Relaxed structures: Fd-3m Ag2MoO4(111) on Fm-3m CaF2(111)

2 cells of Ag2MoO4(111) on 6 of CaF2(111), with [1-10] along [1-21]; the film is strained by +1.7% and +1.7% in the plane and −2.3% along its normal. The learned potential PET-MAD placed the film on the substrate, for up to three pairs of terminations. DFT then relaxed up to 6 Å on each side of the interface, with the rest of the substrate held and the rest of the film rigid, and the same atoms of each slab alone.

The interface (32 Ag, 36 Ca, 72 F, 16 Mo and 64 O atoms), relaxed in r2SCAN+rVV10:
220
Lattice="0 6.6465 0 -11.5121 0 0 0 0 53.76" pbc="T T F"
F -11.508 0.002 7.149
F -7.67 0.002 7.149
F -3.833 0.002 7.149
F -9.589 3.325 7.149
F -5.752 3.325 7.149
F -1.914 3.325 7.149
Ca -9.591 1.106 7.958
Ca -5.754 1.106 7.958
Ca -1.917 1.106 7.958
Ca -11.51 4.429 7.958
Ca -7.673 4.429 7.958
Ca -3.835 4.429 7.958
F -11.508 2.216 8.748
F -7.67 2.216 8.748
F -3.833 2.216 8.748
F -9.589 5.539 8.748
F -5.752 5.539 8.748
F -1.914 5.539 8.748
F -9.593 1.107 10.291
F -5.756 1.107 10.291
F -1.918 1.107 10.291
F -7.674 4.431 10.291
F -3.837 4.431 10.291
F 0 4.431 10.291
Ca -7.678 2.215 11.075
Ca -3.841 2.215 11.075
Ca -0.004 2.215 11.075
Ca -9.597 5.538 11.075
Ca -5.76 5.538 11.075
Ca -1.922 5.538 11.075
F -9.593 3.322 11.863
F -5.756 3.322 11.863
F -1.919 3.322 11.863
F -7.675 6.645 11.863
F -3.837 6.645 11.863
F 0 6.645 11.863
F -7.675 2.216 13.434
F -3.837 2.216 13.434
F 0 2.216 13.434
F -9.593 5.539 13.434
F -5.756 5.539 13.434
F -1.919 5.539 13.434
Ca -7.675 0 14.217
Ca -3.837 0 14.217
Ca 0 0 14.217
Ca -9.593 3.323 14.217
Ca -5.756 3.323 14.217
Ca -1.919 3.323 14.217
F -9.593 1.108 15.001
F -5.756 1.108 15.001
F -1.919 1.108 15.001
F -7.675 4.431 15.001
F -3.837 4.431 15.001
F 0 4.431 15.001
F -7.675 0 16.567
F -3.837 0 16.567
F 0 0 16.567
F -9.593 3.323 16.567
F -5.756 3.323 16.567
F -1.919 3.323 16.567
Ca -9.593 1.108 17.351
Ca -5.756 1.108 17.351
Ca -1.919 1.108 17.351
Ca -7.675 4.431 17.351
Ca -3.837 4.431 17.351
Ca 0 4.431 17.351
F -7.675 2.216 18.134
F -3.837 2.216 18.134
F 0 2.216 18.134
F -9.593 5.539 18.134
F -5.756 5.539 18.134
F -1.919 5.539 18.134
F -9.591 1.112 19.697
F -5.74 1.101 19.704
F -1.935 1.109 19.7
F -7.665 4.435 19.693
F -3.822 4.427 19.71
F -0.022 4.436 19.7
Ca -7.647 2.213 20.451
Ca -3.836 2.203 20.508
Ca -0.024 2.205 20.457
Ca -5.733 5.536 20.498
Ca -1.927 5.543 20.525
Ca -9.607 5.568 20.459
F -9.607 3.345 21.175
F -0.025 0.013 21.261
F -5.743 3.338 21.262
F -1.91 3.316 21.306
F -7.66 6.619 21.261
F -3.827 6.633 21.327
F -7.679 2.198 22.731
F -11.481 2.181 22.816
F -3.855 2.202 22.838
F -9.647 5.625 22.799
F -5.73 5.54 22.877
F -1.879 5.528 22.909
Ca -9.587 3.329 23.403
Ca -5.738 3.34 23.617
Ca -1.903 3.284 23.627
Ca -7.668 6.625 23.591
Ca -0.005 0.033 23.685
Ca -3.875 0.015 23.764
F -7.808 4.393 24.226
F -1.965 1.134 24.406
F -5.865 1.163 24.392
F -11.42 4.369 24.428
F -3.747 4.351 24.437
F -9.4 1.26 24.509
O -5.937 3.931 26.001
O -11.457 0.271 26.09
Ag -7.632 2.475 26.063
O -3.958 6.198 26.303
Ag -10.097 3.83 26.439
Ag -1.778 5.763 26.441
O -8.914 5.76 26.777
Mo -4.638 4.63 26.976
O -0.716 3.822 27.138
O -6.481 0.817 27.237
Mo -10.15 0.301 27.284
O -3.425 3.403 27.259
O -9.418 1.91 27.414
Ag -3.252 1.135 27.727
Ag -7.912 4.395 28.244
O -5.317 4.981 28.568
Mo -0.992 3.609 28.884
O -10.799 6.534 28.868
Mo -6.559 0.992 28.959
O -1.798 2.046 29.257
O -7.321 2.579 29.359
O -1.926 4.97 29.517
O -4.882 0.975 29.615
O -10.905 3.578 29.647
O -7.626 6.385 29.62
Ag -3.962 5.558 30.568
Ag -1.022 0.402 30.686
Ag -9.689 5.495 30.674
Ag -9.693 2.024 30.769
Ag -3.895 2.527 30.861
Ag -6.606 4.088 30.859
O -8.53 0.606 32.15
O -2.774 3.929 32.15
O -3.068 0.605 32.216
O -6.068 2.056 32.164
O -0.286 2.439 32.173
O -8.824 3.928 32.216
O -0.312 5.379 32.164
O -6.042 5.762 32.173
Mo -6.869 0.585 32.755
Mo -1.113 3.908 32.755
Ag -10.726 0.596 33.382
Ag -4.97 3.919 33.382
Mo -3.071 0.608 34.005
Mo -8.827 3.931 34.005
O -6.874 0.587 34.544
O -1.118 3.91 34.544
O -1.41 0.59 34.61
O -3.897 2.077 34.59
O -9.62 2.458 34.6
O -7.166 3.913 34.61
O -9.653 5.4 34.59
O -3.864 5.781 34.6
Ag -8.808 0.593 35.989
Ag -5.93 2.259 35.984
Ag -0.172 2.257 35.984
Ag -3.052 3.916 35.989
Ag -5.928 5.58 35.984
Ag -0.174 5.582 35.984
O -10.742 0.605 37.427
O -4.692 0.606 37.361
O -2.231 2.056 37.375
O -7.96 2.439 37.384
O -10.448 3.929 37.361
O -4.987 3.928 37.427
O -7.987 5.379 37.375
O -2.204 5.762 37.384
Mo -3.031 0.585 37.966
Mo -8.787 3.908 37.966
Ag -6.889 0.596 38.593
Ag -1.133 3.919 38.593
Mo -10.746 0.608 39.216
Mo -4.99 3.931 39.216
O -9.085 0.59 39.821
O -3.037 0.587 39.755
O -0.059 2.077 39.8
O -5.782 2.458 39.811
O -8.793 3.91 39.755
O -3.329 3.913 39.821
O -5.816 5.4 39.8
O -0.026 5.781 39.811
Ag -5.023 0.577 41.139
Ag -2.004 2.309 41.233
Ag -7.969 2.371 41.226
Ag -1.987 5.231 41.236
Ag -7.85 5.603 41.151
Ag -10.928 3.624 41.29
O -4.034 2.445 42.324
O -1.185 0.408 42.482
O -7.017 0.73 42.517
O -10.037 1.422 42.541
O -4.015 5.481 42.519
O -6.432 3.981 42.574
O -10.452 5.178 42.742
Mo -4.729 3.919 43.073
Mo -11.076 0.166 43.185
Ag -8.555 4.126 43.493
O -2.028 3.882 43.746
Ag -3.386 0.652 43.786
Mo -7.3 0.758 44.3
O -8.383 6.111 44.692
O -8.01 2.313 44.846
O -4.679 3.743 44.803
O -11.207 0.409 44.928
O -5.764 0.514 45.132
Ag -9.997 2.651 45.41
Mo -2.016 3.431 45.445
O -2.663 1.787 45.651
O -0.336 3.364 45.944
Ag -1.52 6.417 45.912
Ag -4.413 5.838 45.996
O -2.707 4.699 46.571

The strained slab of Fd-3m Ag2MoO4(111) alone (32 Ag, 16 Mo and 64 O atoms), relaxed in r2SCAN+rVV10:
112
Lattice="0 6.6465 0 -11.5121 0 0 0 0 34.56" pbc="T T F"
O -9.096 1.363 6.691
Ag -7.384 2.524 7.233
O -11.472 0.04 7.302
Ag -10.307 3.082 7.34
O -9.137 5.116 7.671
Mo -9.801 0.117 7.831
Ag -1.834 6.048 7.881
O -5.947 3.797 8.055
O -0.594 3.789 8.315
O -3.836 5.707 8.428
O -7.125 0.43 8.472
O -3.313 2.87 8.666
Mo -4.482 4.125 8.968
O -9.805 0.602 9.519
Ag -8.446 3.941 9.457
Ag -3.243 0.849 9.841
Mo -0.778 3.516 10.051
Mo -7.08 0.631 10.198
O -1.303 1.84 10.491
O -5.372 0.712 10.698
O -7.815 2.2 10.727
O -4.878 4.108 10.729
O -1.861 4.744 10.696
O -10.692 3.809 10.782
O -7.775 5.812 10.948
Ag -0.949 0.272 11.956
Ag -9.87 1.956 12.023
Ag -9.84 5.658 12.011
Ag -3.873 5.711 12.038
Ag -4.054 2.344 12.132
Ag -6.854 3.924 12.124
O -8.539 0.606 13.439
O -2.783 3.929 13.439
O -3.077 0.606 13.505
O -6.078 2.057 13.453
O -0.295 2.44 13.462
O -8.833 3.929 13.505
O -0.322 5.38 13.453
O -6.051 5.763 13.462
Mo -6.878 0.586 14.044
Mo -1.122 3.909 14.044
Ag -10.736 0.597 14.671
Ag -4.98 3.92 14.671
Mo -3.081 0.609 15.294
Mo -8.837 3.932 15.294
O -6.884 0.587 15.833
O -1.127 3.91 15.833
O -1.42 0.59 15.899
O -3.906 2.078 15.879
O -9.629 2.458 15.889
O -7.176 3.914 15.899
O -9.662 5.401 15.879
O -3.873 5.782 15.889
Ag -8.818 0.593 17.278
Ag -5.94 2.259 17.273
Ag -0.182 2.258 17.273
Ag -3.062 3.917 17.278
Ag -5.938 5.581 17.273
Ag -0.183 5.583 17.273
O -4.702 0.606 18.65
O -10.458 3.929 18.65
O -10.752 0.606 18.716
O -2.24 2.057 18.664
O -7.97 2.44 18.673
O -4.996 3.929 18.716
O -7.997 5.38 18.664
O -2.214 5.763 18.673
Mo -3.041 0.586 19.255
Mo -8.797 3.909 19.255
Ag -6.899 0.597 19.882
Ag -1.142 3.92 19.882
Mo -10.755 0.609 20.505
Mo -5 3.932 20.505
O -3.046 0.587 21.043
O -8.802 3.91 21.043
O -9.095 0.59 21.11
O -0.069 2.078 21.09
O -5.792 2.458 21.1
O -3.339 3.914 21.11
O -5.825 5.401 21.09
O -0.036 5.782 21.1
Ag -5.033 0.578 22.428
Ag -7.859 5.604 22.441
Ag -2.013 2.309 22.522
Ag -7.979 2.371 22.515
Ag -1.997 5.232 22.525
Ag -10.937 3.625 22.579
O -4.043 2.445 23.613
O -1.194 0.408 23.771
O -7.026 0.731 23.806
O -10.046 1.423 23.829
O -4.024 5.482 23.808
O -6.441 3.982 23.863
O -10.461 5.179 24.031
Mo -4.738 3.92 24.362
Mo -11.085 0.166 24.474
Ag -8.564 4.127 24.782
O -2.037 3.883 25.035
Ag -3.395 0.653 25.075
Mo -7.309 0.758 25.589
O -8.392 6.111 25.981
O -8.02 2.313 26.135
O -4.689 3.744 26.091
O -11.216 0.41 26.217
O -5.774 0.515 26.421
Ag -10.006 2.651 26.7
Mo -2.026 3.432 26.734
O -2.672 1.788 26.941
O -0.345 3.365 27.233
Ag -1.529 6.418 27.201
Ag -4.422 5.838 27.285
O -2.716 4.7 27.86

The interface (32 Ag, 36 Ca, 72 F, 16 Mo and 64 O atoms), relaxed in r2SCAN+rVV10:
220
Lattice="0 6.6465 0 -11.5121 0 0 0 0 56" pbc="T T F"
F -11.508 0.002 7.318
F -7.67 0.002 7.318
F -3.833 0.002 7.318
F -9.589 3.325 7.318
F -5.752 3.325 7.318
F -1.914 3.325 7.318
Ca -9.591 1.106 8.127
Ca -5.754 1.106 8.127
Ca -1.917 1.106 8.127
Ca -11.51 4.429 8.127
Ca -7.673 4.429 8.127
Ca -3.835 4.429 8.127
F -11.508 2.216 8.918
F -7.67 2.216 8.918
F -3.833 2.216 8.918
F -9.589 5.539 8.918
F -5.752 5.539 8.918
F -1.914 5.539 8.918
F -9.593 1.107 10.46
F -5.756 1.107 10.46
F -1.918 1.107 10.46
F -7.674 4.431 10.46
F -3.837 4.431 10.46
F 0 4.431 10.46
Ca -7.678 2.215 11.244
Ca -3.841 2.215 11.244
Ca -0.004 2.215 11.244
Ca -9.597 5.538 11.244
Ca -5.76 5.538 11.244
Ca -1.922 5.538 11.244
F -9.593 3.322 12.032
F -5.756 3.322 12.032
F -1.919 3.322 12.032
F -7.675 6.645 12.032
F -3.837 6.645 12.032
F 0 6.645 12.032
F -7.675 2.216 13.604
F -3.837 2.216 13.604
F 0 2.216 13.604
F -9.593 5.539 13.604
F -5.756 5.539 13.604
F -1.919 5.539 13.604
Ca -7.675 0 14.387
Ca -3.837 0 14.387
Ca 0 0 14.387
Ca -9.593 3.323 14.387
Ca -5.756 3.323 14.387
Ca -1.919 3.323 14.387
F -9.593 1.108 15.17
F -5.756 1.108 15.17
F -1.919 1.108 15.17
F -7.675 4.431 15.17
F -3.837 4.431 15.17
F 0 4.431 15.17
F -7.675 0 16.737
F -3.837 0 16.737
F 0 0 16.737
F -9.593 3.323 16.737
F -5.756 3.323 16.737
F -1.919 3.323 16.737
Ca -9.593 1.108 17.52
Ca -5.756 1.108 17.52
Ca -1.919 1.108 17.52
Ca -7.675 4.431 17.52
Ca -3.837 4.431 17.52
Ca 0 4.431 17.52
F -7.675 2.216 18.303
F -3.837 2.216 18.303
F 0 2.216 18.303
F -9.593 5.539 18.303
F -5.756 5.539 18.303
F -1.919 5.539 18.303
F -9.603 1.112 19.869
F -5.754 1.117 19.861
F -1.915 1.119 19.868
F -11.501 4.435 19.863
F -7.68 4.399 19.884
F -3.845 4.438 19.861
Ca -5.771 5.536 20.642
Ca -1.911 5.553 20.618
Ca -7.678 2.19 20.661
Ca -3.816 2.231 20.658
Ca -0.021 2.218 20.675
Ca -9.591 5.537 20.663
F -11.498 0.01 21.445
F -3.861 0.022 21.403
F -1.916 3.376 21.415
F -7.67 6.627 21.408
F -9.639 3.29 21.482
F -5.715 3.297 21.466
F -1.938 5.601 22.91
F -7.664 2.159 22.968
F -9.569 5.547 22.978
F -5.77 5.527 22.971
F -3.663 2.216 23.062
F -0.204 2.17 23.079
Ca -3.883 6.635 23.704
Ca -9.591 3.305 23.781
Ca -5.756 3.308 23.77
Ca -1.912 3.522 23.821
Ca -11.509 6.634 23.799
Ca -7.685 6.626 23.825
F -9.675 1.142 24.527
F -5.647 1.157 24.53
F -7.669 4.305 24.512
F -11.436 4.499 24.507
F -3.9 4.508 24.655
F -2.08 0.313 25.115
O -1.592 2.949 26.08
O -7.543 6.553 26.147
Ag -3.325 6.349 26.883
Mo -1.53 3.035 27.795
Mo -7.113 6.507 27.802
O -5.321 6.473 28.02
O -11.37 3.162 28.349
O -2.425 4.523 28.317
O -2.235 1.488 28.439
O -7.846 5.044 28.538
O -7.807 1.316 28.587
Ag -9.869 1.512 29.49
Ag -6.793 3.186 29.511
Ag -9.887 4.822 29.467
Ag -1.061 6.409 29.539
Ag -4.185 1.545 29.602
Ag -4.207 4.706 29.629
O -0.201 4.681 30.92
O -5.977 5.028 30.942
O -5.975 1.328 30.961
O -0.134 1.712 30.962
O -2.647 3.124 30.997
O -8.74 3.186 31.011
O -2.984 6.479 31.007
O -8.497 6.501 31.075
Mo -0.977 3.177 31.534
Mo -6.808 6.501 31.544
Ag -4.843 3.182 32.22
Ag -10.614 6.51 32.228
Mo -8.7 3.187 32.78
Mo -2.944 6.51 32.78
O -0.991 3.166 33.318
O -6.747 6.489 33.318
O -3.77 1.333 33.364
O -9.493 1.714 33.374
O -7.04 3.169 33.384
O -9.526 4.656 33.364
O -3.737 5.037 33.374
O -1.284 6.492 33.384
Ag -5.803 1.514 34.759
Ag -0.045 1.513 34.759
Ag -2.925 3.172 34.764
Ag -5.801 4.836 34.759
Ag -0.047 4.838 34.759
Ag -8.682 6.495 34.764
O -2.104 1.312 36.149
O -10.322 3.185 36.135
O -7.86 4.635 36.149
O -4.566 6.508 36.135
O -7.834 1.695 36.158
O -4.86 3.184 36.202
O -2.078 5.018 36.158
O -10.616 6.508 36.202
Mo -8.661 3.164 36.74
Mo -2.904 6.487 36.74
Ag -1.006 3.175 37.367
Ag -6.762 6.498 37.367
Mo -4.863 3.187 37.991
Mo -10.619 6.51 37.991
O -8.666 3.166 38.529
O -2.91 6.489 38.529
O -11.445 1.333 38.575
O -5.655 1.714 38.585
O -3.202 3.169 38.595
O -5.689 4.656 38.575
O -11.411 5.037 38.585
O -8.958 6.492 38.595
Ag -7.72 1.513 39.969
Ag -1.966 1.514 39.97
Ag -10.6 3.172 39.974
Ag -7.722 4.838 39.97
Ag -1.964 4.836 39.969
Ag -4.844 6.495 39.974
O -6.484 3.185 41.346
O -0.728 6.508 41.346
O -9.779 1.312 41.36
O -3.996 1.695 41.369
O -1.022 3.184 41.412
O -4.023 4.635 41.36
O -9.752 5.018 41.369
O -6.778 6.508 41.412
Mo -4.823 3.164 41.951
Mo -10.579 6.487 41.951
Ag -8.692 3.16 42.479
Ag -2.879 6.486 42.489
Mo -0.984 3.176 43.189
Mo -6.785 6.499 43.191
O -7.64 1.301 43.746
O -1.831 1.72 43.745
O -4.868 3.173 43.732
O -1.835 4.632 43.747
O -7.626 5.043 43.742
O -10.611 6.493 43.716
O -10.808 3.177 43.76
O -5.106 6.507 43.805
Ag -3.832 1.369 45.083
Ag -7.056 3.177 45.099
Ag -3.836 4.976 45.079
Ag -9.702 1.609 45.265
Ag -9.697 4.716 45.265
Ag -1.153 6.499 45.261
O -0.285 1.723 46.32
O -0.291 4.632 46.321
O -8.572 6.484 46.253
O -2.882 3.167 46.36
O -6.062 1.351 46.456
O -6.029 5.025 46.452
Mo -1.13 3.175 46.933
Mo -6.942 6.501 46.983
Ag -4.975 3.177 47.223
O -1.103 3.182 48.627
O -7.081 6.496 48.673

The strained slab of Fd-3m Ag2MoO4(111) alone (32 Ag, 16 Mo and 64 O atoms), relaxed in r2SCAN+rVV10:
112
Lattice="0 6.6465 0 -11.5121 0 0 0 0 35.84" pbc="T T F"
O -0.87 3.332 6.626
O -7.011 6.569 6.89
Mo -1.004 3.278 8.308
Ag -2.995 6.483 8.299
Mo -6.629 0.462 8.444
O -4.886 1.022 8.463
O -1.387 1.577 8.819
O -2.334 4.428 8.82
O -7.775 1.771 8.934
O -10.962 3.792 9.032
O -6.844 5.729 9.572
Ag -9.715 1.628 10.041
Ag -6.738 3.456 10.033
Ag -9.622 5.123 10.142
Ag -3.94 1.859 10.247
Ag -0.773 6.571 10.223
Ag -4.061 4.737 10.287
O -6.015 1.19 11.501
O -11.434 1.921 11.525
O -2.616 3.024 11.539
O -8.668 3.228 11.58
O -0.346 4.834 11.613
O -8.507 6.331 11.644
O -2.933 6.518 11.568
O -5.759 4.897 11.786
Mo -0.954 3.243 12.114
Mo -6.774 6.365 12.093
Ag -10.605 6.561 12.844
Ag -4.887 3.046 12.858
Mo -8.699 3.191 13.348
Mo -2.943 6.514 13.348
O -3.768 1.336 13.932
O -9.491 1.717 13.942
O -0.99 3.169 13.886
O -9.524 4.66 13.932
O -3.735 5.041 13.942
O -6.746 6.493 13.886
O -7.038 3.172 13.952
O -1.282 6.496 13.952
Ag -5.802 1.518 15.327
Ag -0.044 1.517 15.326
Ag -2.924 3.175 15.331
Ag -5.8 4.84 15.326
Ag -0.046 4.841 15.327
Ag -8.68 6.499 15.331
O -2.103 1.315 16.717
O -7.832 1.699 16.726
O -10.32 3.188 16.703
O -7.859 4.639 16.717
O -2.076 5.022 16.726
O -4.564 6.512 16.703
O -4.858 3.188 16.769
O -10.614 6.511 16.769
Mo -8.659 3.168 17.308
Mo -2.903 6.491 17.308
Ag -1.004 3.179 17.935
Ag -6.761 6.502 17.935
Mo -4.862 3.191 18.558
Mo -10.618 6.514 18.558
O -11.443 1.336 19.143
O -8.664 3.169 19.097
O -5.687 4.66 19.143
O -2.908 6.493 19.097
O -5.654 1.717 19.153
O -3.201 3.172 19.163
O -11.41 5.041 19.153
O -8.957 6.496 19.163
Ag -7.718 1.517 20.537
Ag -1.964 1.518 20.537
Ag -10.599 3.175 20.542
Ag -7.72 4.841 20.537
Ag -1.962 4.84 20.537
Ag -4.843 6.499 20.542
O -9.777 1.315 21.928
O -3.995 1.699 21.937
O -6.483 3.188 21.914
O -4.021 4.639 21.928
O -9.751 5.022 21.937
O -0.727 6.512 21.914
O -1.021 3.188 21.98
O -6.777 6.511 21.98
Mo -4.822 3.168 22.519
Mo -10.578 6.491 22.519
Ag -8.691 3.164 23.046
Ag -2.877 6.489 23.057
Mo -0.982 3.18 23.757
Mo -6.784 6.503 23.759
O -7.638 1.305 24.313
O -1.829 1.724 24.313
O -10.807 3.181 24.327
O -4.867 3.177 24.3
O -1.834 4.636 24.315
O -7.624 5.047 24.31
O -10.61 6.497 24.284
O -5.104 6.511 24.373
Ag -3.834 4.979 25.647
Ag -3.83 1.373 25.651
Ag -7.054 3.181 25.667
Ag -9.7 1.612 25.833
Ag -9.696 4.72 25.833
Ag -1.151 6.502 25.829
O -8.571 6.487 26.82
O -0.283 1.727 26.888
O -2.88 3.171 26.927
O -0.29 4.636 26.888
O -6.06 1.355 27.024
O -6.028 5.029 27.02
Mo -1.129 3.179 27.5
Mo -6.941 6.504 27.55
Ag -4.973 3.181 27.791
O -1.101 3.186 29.195
O -7.079 6.5 29.241
